Relaxed structures from a DFT study of the etch step *Ga + *OH + HCl(g) → *Ga-Cl + H2O(g) (HCl turning OH into H2O) on hydroxylated β-Ga2O3(010), with 5.8 terminal OH and 5.8 bridging OH per nm²

They can include metastable forms, forms that only their symmetry keeps from distorting, and reference structures, such as a clean host or a free molecule. Many lattices were held, and may come from another functional. Learned potentials proposed many of the starting structures, and made any amorphous part.

A slab (1 Cl, 48 Ga, 33 H and 88 O atoms), relaxed in r2SCAN+rVV10 with the first 64 atoms held:
170
Lattice="11.595 0 0 -2.9132 11.8541 0 0 0 27.5" pbc="T T F"
H 0.086 2.013 6
H 5.876 2.017 6.003
H 3.481 5.823 6.08
H 9.279 5.826 6.08
H 0.776 6.104 6.14
H 6.575 6.106 6.142
H 3.143 9.469 6.338
H 8.938 9.467 6.337
O 2.661 6.245 6.365
O 8.458 6.245 6.366
O -0.102 5.953 6.536
O 5.697 5.956 6.537
O 2.764 10.25 6.752
O 8.56 10.249 6.751
O -0.211 1.915 6.909
O 5.583 1.913 6.912
H -0.789 7.461 7.334
H 5.008 7.463 7.335
H 4.661 0.448 7.402
H 10.461 0.448 7.402
H -1.98 11.414 7.382
H 3.818 11.414 7.382
H 4.384 3.201 7.571
H 10.173 3.206 7.567
Ga 0.117 4.928 8.009
Ga 5.914 4.929 8.009
Ga 2.827 6.977 7.999
Ga 8.624 6.977 8
O 1.466 0.061 8.066
O 7.263 0.061 8.067
O -1.32 7.886 8.054
O 4.477 7.888 8.054
O 1.3 11.826 8.139
O 7.098 11.827 8.137
O 1.547 3.789 8.156
O 7.344 3.789 8.156
O 4.306 3.982 8.152
O 10.102 3.982 8.155
O 1.374 8.075 8.207
O 7.172 8.075 8.207
Ga 1.709 9.922 8.244
Ga 7.506 9.922 8.243
Ga 1.116 1.959 8.26
Ga 6.912 1.959 8.261
Ga 2.921 4.041 9.534
Ga 8.717 4.042 9.535
Ga 4.236 1.048 9.645
Ga 10.034 1.049 9.644
O 2.686 2.036 9.598
O 8.483 2.036 9.598
O 0.06 5.902 9.586
O 5.857 5.903 9.587
O 2.857 5.961 9.554
O 8.654 5.961 9.555
Ga -0.029 7.827 9.558
Ga 5.768 7.827 9.558
O 0.17 9.835 9.603
O 5.967 9.835 9.604
Ga -1.381 10.825 9.586
Ga 4.416 10.825 9.586
O 2.834 9.941 9.747
O 8.632 9.941 9.747
O 0.026 1.931 9.768
O 5.823 1.93 9.769
O -1.287 7.896 11.045
O 1.549 3.852 11.142
O 7.337 3.855 11.139
O 4.144 3.979 11.084
O 9.944 3.975 11.059
Ga -0.032 4.838 11.084
Ga 5.754 4.85 11.091
Ga 2.902 6.998 11.078
Ga 8.703 7.015 11.063
O 4.511 7.881 11.053
O 1.33 8.006 11.137
O 7.123 8.01 11.147
O 4.284 0.046 11.194
O 10.067 0.05 11.195
Ga 1.33 1.881 11.224
Ga 7.115 1.88 11.227
Ga 1.553 9.986 11.219
Ga 7.346 9.992 11.221
O -1.401 11.818 11.16
O 4.388 11.823 11.159
Ga 2.989 4.047 12.634
Ga 8.769 4.058 12.575
O 0.031 5.893 12.6
O 5.826 5.884 12.623
O 2.812 5.966 12.604
O 8.598 5.974 12.584
Ga -0.107 7.812 12.574
Ga 5.679 7.813 12.585
Ga 4.35 1.054 12.746
Ga 10.15 1.074 12.736
O 2.776 2.059 12.662
O 8.562 2.067 12.668
O 0.108 9.801 12.65
O 5.9 9.803 12.658
Ga -1.471 10.798 12.709
Ga 4.322 10.8 12.704
O 0.171 1.937 12.755
O 5.949 1.965 12.764
O 2.721 9.905 12.75
O 8.507 9.93 12.756
O 10.04 4.027 14.036
O -1.415 7.886 14.012
O 4.398 7.856 14.046
Ga 0.047 4.885 14.139
Ga 2.8 6.972 14.142
Ga 8.6 7.005 14.1
Ga 1.448 1.875 14.245
Ga 7.228 1.896 14.244
O 1.607 3.912 14.187
O 7.412 3.918 14.206
O 4.192 4.045 14.177
Ga 5.806 4.849 14.15
O 1.232 7.944 14.167
O 7.035 7.979 14.186
Ga 1.452 9.943 14.245
O 4.389 11.824 14.242
O 4.318 0.015 14.266
O 10.093 0.052 14.271
Ga 7.248 9.979 14.254
O -1.41 11.808 14.259
O 2.859 2.115 15.568
O 8.605 2.145 15.643
Ga 8.963 4 15.565
Ga -0.334 7.856 15.557
Ga 5.489 7.878 15.562
O 0.061 9.692 15.62
O 5.846 9.728 15.634
O 0.075 2.002 15.66
O 5.928 1.976 15.729
Ga 2.949 4.02 15.718
O 5.975 5.936 15.705
O 0.039 5.968 15.651
O 2.895 5.977 15.696
O 8.533 5.966 15.675
Ga 4.294 1.039 15.83
Ga 10.065 1.049 15.837
O 2.761 9.864 15.769
O 8.543 9.925 15.776
Ga -1.38 10.82 15.832
Ga 4.385 10.828 15.807
H 6.956 5.931 15.902
H -0.387 5.493 16.412
H 3.387 6.498 16.396
H 9.093 6.476 16.366
H 6.483 1.726 16.493
H 0.473 2.424 16.451
H 2.206 10.292 16.469
H 8.009 10.348 16.492
H 5.087 4.929 16.845
O -1.503 7.558 16.98
O 4.505 4.17 17.099
O 9.949 4.36 17.07
O 4.485 7.536 17.088
O 10.248 0.03 17.325
H -1.926 8.348 17.331
O 1.573 11.828 17.295
O 4.438 11.794 17.346
H 4.065 8.317 17.462
O -1.189 11.567 17.461
H 10.258 3.628 17.61
Cl 1.582 3.926 17.603
H 0.691 11.708 17.696
H 6.462 11.762 17.736
H 0.908 0.104 17.797
H 3.568 11.767 17.777
H 4.056 4.395 17.928

A slab (1 Cl, 48 Ga, 33 H and 88 O atoms), relaxed in r2SCAN+rVV10 with the first 64 atoms held:
170
Lattice="11.595 0 0 -2.9132 11.8541 0 0 0 27.5" pbc="T T F"
H 0.086 2.013 6
H 5.876 2.017 6.003
H 3.481 5.823 6.08
H 9.279 5.826 6.08
H 0.776 6.104 6.14
H 6.575 6.106 6.142
H 3.143 9.469 6.338
H 8.938 9.467 6.337
O 2.661 6.245 6.365
O 8.458 6.245 6.366
O -0.102 5.953 6.536
O 5.697 5.956 6.537
O 2.764 10.25 6.752
O 8.56 10.249 6.751
O -0.211 1.915 6.909
O 5.583 1.913 6.912
H -0.789 7.461 7.334
H 5.008 7.463 7.335
H 4.661 0.448 7.402
H 10.461 0.448 7.402
H -1.98 11.414 7.382
H 3.818 11.414 7.382
H 4.384 3.201 7.571
H 10.173 3.206 7.567
Ga 0.117 4.928 8.009
Ga 5.914 4.929 8.009
Ga 2.827 6.977 7.999
Ga 8.624 6.977 8
O 1.466 0.061 8.066
O 7.263 0.061 8.067
O -1.32 7.886 8.054
O 4.477 7.888 8.054
O 1.3 11.826 8.139
O 7.098 11.827 8.137
O 1.547 3.789 8.156
O 7.344 3.789 8.156
O 4.306 3.982 8.152
O 10.102 3.982 8.155
O 1.374 8.075 8.207
O 7.172 8.075 8.207
Ga 1.709 9.922 8.244
Ga 7.506 9.922 8.243
Ga 1.116 1.959 8.26
Ga 6.912 1.959 8.261
Ga 2.921 4.041 9.534
Ga 8.717 4.042 9.535
Ga 4.236 1.048 9.645
Ga 10.034 1.049 9.644
O 2.686 2.036 9.598
O 8.483 2.036 9.598
O 0.06 5.902 9.586
O 5.857 5.903 9.587
O 2.857 5.961 9.554
O 8.654 5.961 9.555
Ga -0.029 7.827 9.558
Ga 5.768 7.827 9.558
O 0.17 9.835 9.603
O 5.967 9.835 9.604
Ga -1.381 10.825 9.586
Ga 4.416 10.825 9.586
O 2.834 9.941 9.747
O 8.632 9.941 9.747
O 0.026 1.931 9.768
O 5.823 1.93 9.769
O 1.549 3.857 11.148
O 7.339 3.856 11.138
O 4.14 3.979 11.083
O 9.944 3.98 11.059
Ga -0.033 4.842 11.086
Ga 5.753 4.846 11.09
Ga 2.904 6.989 11.089
Ga 8.697 7.007 11.075
O -1.291 7.893 11.052
O 4.508 7.883 11.053
O 1.329 8.002 11.148
O 7.12 8.009 11.145
O -1.394 11.827 11.142
O 4.278 0.036 11.188
O 10.073 0.048 11.196
Ga 1.331 1.89 11.216
Ga 7.124 1.878 11.227
Ga 1.559 9.978 11.219
Ga 7.337 9.988 11.211
O 4.393 11.819 11.159
Ga 2.999 4.046 12.648
Ga 8.769 4.053 12.58
O 0.045 5.897 12.606
O 5.816 5.885 12.617
O 2.82 5.969 12.626
O 8.614 5.974 12.601
Ga -0.121 7.81 12.584
Ga 5.675 7.81 12.59
Ga 4.356 1.054 12.73
Ga 10.148 1.068 12.743
O 0.165 1.94 12.737
O 2.776 2.047 12.664
O 8.564 2.062 12.668
O 0.111 9.788 12.666
O 5.904 9.812 12.657
O 2.73 9.907 12.745
O 8.512 9.93 12.745
Ga -1.465 10.787 12.659
Ga 4.326 10.812 12.714
O 5.957 1.943 12.752
O 10.054 4.01 14.031
O 4.398 7.907 14.048
Ga 0.071 4.854 14.124
Ga 8.607 6.971 14.148
O -1.403 7.89 14.053
Ga 1.438 1.908 14.22
O 1.637 3.889 14.202
O 7.405 3.922 14.194
O 4.208 3.974 14.152
Ga 5.796 4.863 14.152
Ga 2.836 6.964 14.176
O 1.26 7.958 14.213
O 7.055 7.968 14.166
Ga 7.244 9.963 14.226
O -1.431 11.82 14.2
O 1.385 11.842 14.239
O 10.104 0.046 14.291
Ga 7.208 1.912 14.265
Ga 1.505 9.93 14.256
O 4.378 11.834 14.26
O 0.05 2.043 15.614
O 8.571 2.166 15.64
Ga 8.957 4.028 15.554
O 0.106 5.942 15.631
O 5.92 5.98 15.636
Ga -0.274 7.83 15.566
Ga 5.517 7.864 15.569
O 5.908 9.717 15.629
O 2.779 1.999 15.662
O 5.874 1.954 15.696
O 2.929 5.946 15.707
O 8.64 5.936 15.696
O 0.083 9.71 15.685
Ga -1.383 10.766 15.68
Ga 4.301 0.991 15.792
Ga 10.036 1.111 15.824
Ga 3.071 3.976 15.797
O 2.804 9.918 15.779
O 8.586 9.88 15.801
Ga 4.46 10.832 15.823
H 5.669 2.796 16.197
H 0.204 2.723 16.304
H -0.253 5.439 16.399
H 5.476 5.473 16.363
H 9.214 6.419 16.366
H 3.391 6.464 16.423
H 2.272 10.345 16.498
H 8.037 10.363 16.466
O 4.712 3.978 16.831
H 1.787 1.026 16.867
O 10.187 4.042 16.95
O -1.36 7.534 17.052
O 4.501 7.578 17.097
O 1.468 0.137 17.199
O 10.455 0.081 17.292
H -1.871 8.304 17.323
O 1.612 11.812 17.283
O 4.772 11.635 17.412
H 0.5 0.235 17.47
H 4.143 8.368 17.512
H 6.99 0.412 17.634
Cl 1.696 3.912 17.647
H 4.49 3.937 17.768
H 9.881 4.255 17.835
H 0.815 11.661 17.8
H 6.713 11.759 17.775

A slab (1 Cl, 48 Ga, 33 H and 88 O atoms), relaxed in r2SCAN+rVV10 with the first 64 atoms held:
170
Lattice="11.595 0 0 -2.9132 11.8541 0 0 0 27.5" pbc="T T F"
H 0.086 2.013 6
H 5.876 2.017 6.003
H 3.481 5.823 6.08
H 9.279 5.826 6.08
H 0.776 6.104 6.14
H 6.575 6.106 6.142
H 3.143 9.469 6.338
H 8.938 9.467 6.337
O 2.661 6.245 6.365
O 8.458 6.245 6.366
O -0.102 5.953 6.536
O 5.697 5.956 6.537
O 2.764 10.25 6.752
O 8.56 10.249 6.751
O -0.211 1.915 6.909
O 5.583 1.913 6.912
H -0.789 7.461 7.334
H 5.008 7.463 7.335
H 4.661 0.448 7.402
H 10.461 0.448 7.402
H -1.98 11.414 7.382
H 3.818 11.414 7.382
H 4.384 3.201 7.571
H 10.173 3.206 7.567
Ga 0.117 4.928 8.009
Ga 5.914 4.929 8.009
Ga 2.827 6.977 7.999
Ga 8.624 6.977 8
O 1.466 0.061 8.066
O 7.263 0.061 8.067
O -1.32 7.886 8.054
O 4.477 7.888 8.054
O 1.3 11.826 8.139
O 7.098 11.827 8.137
O 1.547 3.789 8.156
O 7.344 3.789 8.156
O 4.306 3.982 8.152
O 10.102 3.982 8.155
O 1.374 8.075 8.207
O 7.172 8.075 8.207
Ga 1.709 9.922 8.244
Ga 7.506 9.922 8.243
Ga 1.116 1.959 8.26
Ga 6.912 1.959 8.261
Ga 2.921 4.041 9.534
Ga 8.717 4.042 9.535
Ga 4.236 1.048 9.645
Ga 10.034 1.049 9.644
O 2.686 2.036 9.598
O 8.483 2.036 9.598
O 0.06 5.902 9.586
O 5.857 5.903 9.587
O 2.857 5.961 9.554
O 8.654 5.961 9.555
Ga -0.029 7.827 9.558
Ga 5.768 7.827 9.558
O 0.17 9.835 9.603
O 5.967 9.835 9.604
Ga -1.381 10.825 9.586
Ga 4.416 10.825 9.586
O 2.834 9.941 9.747
O 8.632 9.941 9.747
O 0.026 1.931 9.768
O 5.823 1.93 9.769
O 4.501 7.887 11.046
O 1.544 3.849 11.142
O 7.343 3.85 11.14
O 4.148 3.966 11.055
O 9.946 3.974 11.058
Ga -0.037 4.84 11.077
Ga 5.759 4.833 11.071
Ga 2.895 6.999 11.084
Ga 8.694 7 11.086
O -1.293 7.887 11.052
O 1.326 8.013 11.15
O 7.121 8.011 11.141
O 4.276 0.048 11.198
O 10.073 0.048 11.195
Ga 1.327 1.874 11.227
Ga 7.126 1.872 11.229
Ga 1.551 9.99 11.221
Ga 7.344 9.989 11.21
O -1.4 11.818 11.159
O 4.397 11.816 11.163
Ga 2.986 4.039 12.581
Ga 8.781 4.046 12.583
O 0.052 5.903 12.584
O 5.839 5.895 12.577
O 2.815 5.959 12.611
O 8.621 5.968 12.619
Ga -0.13 7.821 12.591
Ga 5.666 7.81 12.577
Ga 10.149 1.065 12.744
O 2.771 2.051 12.677
O 8.568 2.06 12.675
O 0.096 9.802 12.664
O 5.887 9.802 12.656
O 8.505 9.929 12.746
Ga -1.478 10.809 12.708
Ga 4.317 10.821 12.726
Ga 4.354 1.06 12.753
O 0.171 1.928 12.755
O 5.969 1.93 12.758
O 2.711 9.936 12.757
O 4.295 3.991 14.024
O 10.089 4 14.023
O 4.38 7.852 14.037
Ga 0.087 4.882 14.103
Ga 5.879 4.892 14.105
O -1.399 7.863 14.063
O 1.651 3.9 14.189
O 7.444 3.919 14.192
Ga 2.798 6.951 14.168
Ga 8.608 6.973 14.172
O 7.027 7.93 14.16
O 1.246 7.954 14.197
Ga 7.214 9.95 14.214
O 4.264 0.031 14.283
O 10.063 0.028 14.273
Ga 1.413 1.897 14.275
Ga 7.202 1.901 14.282
Ga 1.463 9.961 14.256
O -1.453 11.819 14.276
O 4.366 11.828 14.286
O 0.013 1.981 15.647
Ga 3.22 3.982 15.552
Ga 9.015 4.008 15.553
O 0.128 5.937 15.622
O 5.912 5.945 15.638
Ga -0.273 7.848 15.586
Ga 5.494 7.841 15.556
O 0.058 9.727 15.623
O 5.86 9.688 15.616
O 5.808 1.974 15.663
O 2.776 2.142 15.682
O 8.566 2.174 15.667
O 2.867 5.878 15.707
O 8.669 5.909 15.723
O 8.534 9.799 15.692
Ga 9.996 1.037 15.832
O 2.768 9.865 15.759
Ga -1.445 10.733 15.764
Ga 4.406 10.799 15.84
Ga 4.212 1.002 15.872
H -0.034 2.746 16.253
H 5.755 2.747 16.259
H -0.329 5.465 16.359
H 5.453 5.453 16.364
H 3.399 6.398 16.391
H 9.174 6.411 16.429
H 7.992 10.065 16.46
H 2.246 10.3 16.483
O 4.551 4.036 16.903
O 10.345 4.034 16.902
O 4.426 7.497 17.042
O -1.337 7.548 17.054
O 10.281 0.035 17.323
O 1.676 11.813 17.301
O -1.625 11.665 17.39
H 4.021 8.263 17.461
O 4.643 11.566 17.453
H -2.596 11.813 17.595
H 6.726 0.096 17.769
H 4.254 4.05 17.818
H 10.05 4.064 17.817
H -1.194 8.169 17.791
H 6.511 11.718 17.76
H 0.985 11.41 17.861
H -1.179 11.038 18.136
Cl -0.242 9.873 19.016

A slab (1 Cl, 48 Ga, 33 H and 88 O atoms), relaxed in r2SCAN+rVV10 with the first 64 atoms held:
170
Lattice="11.595 0 0 -2.9132 11.8541 0 0 0 27.5" pbc="T T F"
H 0.086 2.013 6
H 5.876 2.017 6.003
H 3.481 5.823 6.08
H 9.279 5.826 6.08
H 0.776 6.104 6.14
H 6.575 6.106 6.142
H 3.143 9.469 6.338
H 8.938 9.467 6.337
O 2.661 6.245 6.365
O 8.458 6.245 6.366
O -0.102 5.953 6.536
O 5.697 5.956 6.537
O 2.764 10.25 6.752
O 8.56 10.249 6.751
O -0.211 1.915 6.909
O 5.583 1.913 6.912
H -0.789 7.461 7.334
H 5.008 7.463 7.335
H 4.661 0.448 7.402
H 10.461 0.448 7.402
H -1.98 11.414 7.382
H 3.818 11.414 7.382
H 4.384 3.201 7.571
H 10.173 3.206 7.567
Ga 0.117 4.928 8.009
Ga 5.914 4.929 8.009
Ga 2.827 6.977 7.999
Ga 8.624 6.977 8
O 1.466 0.061 8.066
O 7.263 0.061 8.067
O -1.32 7.886 8.054
O 4.477 7.888 8.054
O 1.3 11.826 8.139
O 7.098 11.827 8.137
O 1.547 3.789 8.156
O 7.344 3.789 8.156
O 4.306 3.982 8.152
O 10.102 3.982 8.155
O 1.374 8.075 8.207
O 7.172 8.075 8.207
Ga 1.709 9.922 8.244
Ga 7.506 9.922 8.243
Ga 1.116 1.959 8.26
Ga 6.912 1.959 8.261
Ga 2.921 4.041 9.534
Ga 8.717 4.042 9.535
Ga 4.236 1.048 9.645
Ga 10.034 1.049 9.644
O 2.686 2.036 9.598
O 8.483 2.036 9.598
O 0.06 5.902 9.586
O 5.857 5.903 9.587
O 2.857 5.961 9.554
O 8.654 5.961 9.555
Ga -0.029 7.827 9.558
Ga 5.768 7.827 9.558
O 0.17 9.835 9.603
O 5.967 9.835 9.604
Ga -1.381 10.825 9.586
Ga 4.416 10.825 9.586
O 2.834 9.941 9.747
O 8.632 9.941 9.747
O 0.026 1.931 9.768
O 5.823 1.93 9.769
O -1.294 7.888 11.047
O 1.551 3.851 11.143
O 7.335 3.858 11.141
O 4.147 3.975 11.079
O 9.942 3.975 11.059
Ga -0.032 4.833 11.076
Ga 5.753 4.853 11.091
Ga 2.902 6.995 11.083
Ga 8.696 7.005 11.078
O 4.509 7.886 11.05
O 1.326 7.999 11.139
O 7.124 8.015 11.148
O 4.284 0.041 11.191
O 10.069 0.056 11.198
Ga 1.331 1.879 11.224
Ga 7.116 1.882 11.226
Ga 1.55 9.979 11.213
Ga 7.35 9.998 11.221
O -1.397 11.817 11.158
O 4.386 11.826 11.157
Ga 2.998 4.038 12.629
Ga 8.769 4.058 12.578
O 0.035 5.885 12.592
O 5.823 5.9 12.614
O 2.827 5.96 12.612
O 8.597 5.973 12.608
Ga -0.124 7.802 12.577
Ga 5.681 7.83 12.582
O 0.105 9.788 12.647
Ga 4.35 1.053 12.738
Ga 10.148 1.078 12.745
O 2.777 2.051 12.656
O 8.558 2.068 12.664
O 5.903 9.821 12.659
O 2.723 9.901 12.738
Ga -1.467 10.798 12.707
Ga 4.318 10.807 12.701
O 0.175 1.932 12.756
O 5.947 1.962 12.768
O 8.508 9.942 12.756
O 10.047 3.993 14.034
O -1.41 7.861 14.037
O 4.396 7.909 14.037
Ga 0.05 4.863 14.118
Ga 5.808 4.882 14.144
Ga 2.83 6.973 14.148
Ga 7.223 1.918 14.24
O 1.618 3.898 14.187
O 7.395 3.919 14.205
O 4.219 4.009 14.156
Ga 8.59 6.98 14.154
O 1.247 7.928 14.166
O 7.042 7.99 14.181
Ga 1.454 9.918 14.225
O 1.412 11.842 14.244
O 4.362 11.84 14.242
O 10.085 0.072 14.289
Ga 1.444 1.867 14.252
Ga 7.253 9.997 14.254
O -1.406 11.8 14.261
O 2.875 2.093 15.551
O 8.566 2.158 15.636
Ga 8.962 4.02 15.564
O 0.109 5.937 15.63
O 5.94 6.005 15.63
Ga -0.289 7.832 15.555
Ga 5.513 7.896 15.551
O 0.069 9.684 15.609
O 5.852 9.749 15.643
O 0.092 1.977 15.672
Ga 2.975 4.009 15.69
O 8.637 5.932 15.697
O 2.959 5.957 15.689
Ga 4.25 0.952 15.82
O 5.905 1.934 15.837
O 2.764 9.845 15.757
O 8.538 9.911 15.775
Ga -1.387 10.793 15.822
Ga 4.379 10.821 15.788
Ga 10.049 1.097 15.856
H 0.339 2.556 16.419
H -0.276 5.44 16.392
H 5.545 5.596 16.416
H 9.192 6.429 16.374
H 3.419 6.475 16.41
H 6.495 1.453 16.481
H 2.199 10.24 16.464
H 8.008 10.34 16.491
H 5.282 3.199 16.662
O 4.708 3.965 16.967
O 10.186 4.043 16.962
O -1.355 7.52 17.049
O 4.521 7.543 17.09
O 7.249 0.023 17.283
O 10.225 0.025 17.31
O 1.531 11.792 17.317
H -1.732 8.307 17.455
H 4.142 8.307 17.533
O -1.179 11.515 17.463
Cl 1.789 3.954 17.65
H 0.633 11.653 17.685
H 6.451 11.772 17.742
H 0.967 0.168 17.758
H 4.313 3.754 17.828
H 9.866 4.274 17.838
H 3.501 11.722 17.758

A slab (1 Cl, 48 Ga, 31 H and 87 O atoms), relaxed in r2SCAN+rVV10 with the first 64 atoms held:
167
Lattice="11.595 0 0 -2.9132 11.8541 0 0 0 27.5" pbc="T T F"
H 0.086 2.013 6
H 5.876 2.017 6.003
H 3.481 5.823 6.08
H 9.279 5.826 6.08
H 0.776 6.104 6.14
H 6.575 6.106 6.142
H 3.143 9.469 6.338
H 8.938 9.467 6.337
O 2.661 6.245 6.365
O 8.458 6.245 6.366
O -0.102 5.953 6.536
O 5.697 5.956 6.537
O 2.764 10.25 6.752
O 8.56 10.249 6.751
O -0.211 1.915 6.909
O 5.583 1.913 6.912
H -0.789 7.461 7.334
H 5.008 7.463 7.335
H 4.661 0.448 7.402
H 10.461 0.448 7.402
H -1.98 11.414 7.382
H 3.818 11.414 7.382
H 4.384 3.201 7.571
H 10.173 3.206 7.567
Ga 0.117 4.928 8.009
Ga 5.914 4.929 8.009
Ga 2.827 6.977 7.999
Ga 8.624 6.977 8
O 1.466 0.061 8.066
O 7.263 0.061 8.067
O -1.32 7.886 8.054
O 4.477 7.888 8.054
O 1.3 11.826 8.139
O 7.098 11.827 8.137
O 1.547 3.789 8.156
O 7.344 3.789 8.156
O 4.306 3.982 8.152
O 10.102 3.982 8.155
O 1.374 8.075 8.207
O 7.172 8.075 8.207
Ga 1.709 9.922 8.244
Ga 7.506 9.922 8.243
Ga 1.116 1.959 8.26
Ga 6.912 1.959 8.261
Ga 2.921 4.041 9.534
Ga 8.717 4.042 9.535
Ga 4.236 1.048 9.645
Ga 10.034 1.049 9.644
O 2.686 2.036 9.598
O 8.483 2.036 9.598
O 0.06 5.902 9.586
O 5.857 5.903 9.587
O 2.857 5.961 9.554
O 8.654 5.961 9.555
Ga -0.029 7.827 9.558
Ga 5.768 7.827 9.558
O 0.17 9.835 9.603
O 5.967 9.835 9.604
Ga -1.381 10.825 9.586
Ga 4.416 10.825 9.586
O 2.834 9.941 9.747
O 8.632 9.941 9.747
O 0.026 1.931 9.768
O 5.823 1.93 9.769
O -1.292 7.892 11.045
O 1.549 3.852 11.141
O 7.342 3.852 11.136
O 4.152 3.977 11.066
O 9.947 3.97 11.054
Ga -0.035 4.835 11.074
Ga 5.762 4.848 11.088
Ga 2.897 6.998 11.081
Ga 8.699 7.005 11.078
O 4.507 7.879 11.053
O 1.328 8.011 11.142
O 7.124 8.008 11.146
O 4.276 0.05 11.195
O 10.074 0.047 11.194
Ga 1.33 1.875 11.226
Ga 7.122 1.873 11.224
Ga 1.551 9.991 11.217
Ga 7.349 9.988 11.222
O -1.403 11.817 11.163
O 4.395 11.817 11.161
Ga 2.991 4.041 12.593
Ga 8.778 4.046 12.573
O 0.047 5.902 12.579
O 5.838 5.889 12.615
O 2.822 5.961 12.611
O 8.615 5.965 12.602
Ga -0.125 7.822 12.577
Ga 5.676 7.813 12.585
Ga 4.349 1.064 12.745
Ga 10.155 1.067 12.739
O 2.772 2.065 12.667
O 8.568 2.056 12.666
O 0.096 9.808 12.656
O 5.9 9.795 12.658
O 2.71 9.929 12.75
Ga -1.48 10.813 12.722
Ga 4.325 10.804 12.716
O 0.174 1.937 12.755
O 5.96 1.946 12.757
O 8.508 9.927 12.759
O 10.091 3.995 14.016
O -1.418 7.857 14.033
O 4.39 7.869 14.048
O 4.277 3.993 14.08
Ga 0.077 4.898 14.106
Ga 5.873 4.866 14.144
Ga 2.799 6.983 14.146
Ga 7.221 1.884 14.246
O 1.635 3.912 14.205
O 7.45 3.913 14.174
Ga 8.598 6.957 14.155
O 1.23 7.949 14.163
O 7.04 7.948 14.192
Ga 1.438 9.972 14.237
O 4.275 0.047 14.278
O 10.079 0.04 14.267
Ga 1.417 1.887 14.272
Ga 7.252 9.967 14.254
O -1.438 11.822 14.279
O 4.385 11.813 14.264
Ga 9.005 3.996 15.535
O 2.802 2.145 15.626
Ga 3.146 4.003 15.58
O 0.108 5.955 15.636
Ga -0.3 7.854 15.551
Ga 5.506 7.871 15.555
O 0.05 9.699 15.613
O 5.861 9.72 15.623
O 0.035 1.962 15.679
O 5.885 2 15.702
O 8.572 2.162 15.66
O 2.859 5.92 15.679
O 8.656 5.891 15.702
O 5.918 5.953 15.662
O 2.738 9.87 15.717
Ga 10.013 1.026 15.84
O 8.543 9.901 15.776
Ga -1.395 10.814 15.843
Ga 4.376 10.784 15.828
Ga 4.255 1.048 15.86
H -0.04 2.754 16.248
H -0.345 5.464 16.366
H 5.472 5.534 16.426
H 3.342 6.415 16.4
H 9.193 6.407 16.382
H 6.427 1.812 16.49
H 2.201 10.208 16.468
H 8 10.316 16.491
O 10.345 4.04 16.883
O -1.378 7.518 17.036
O 4.347 7.668 16.997
O 1.553 11.847 17.319
O 4.427 11.771 17.349
O 7.282 11.842 17.313
H -1.771 8.301 17.434
O -1.213 11.55 17.478
Cl 4.205 4.074 17.565
H 0.675 11.728 17.727
H 6.406 11.716 17.717
H 0.903 0.165 17.755
H 10.055 4.001 17.799
H 3.553 11.755 17.773
H 4.719 7.664 17.883
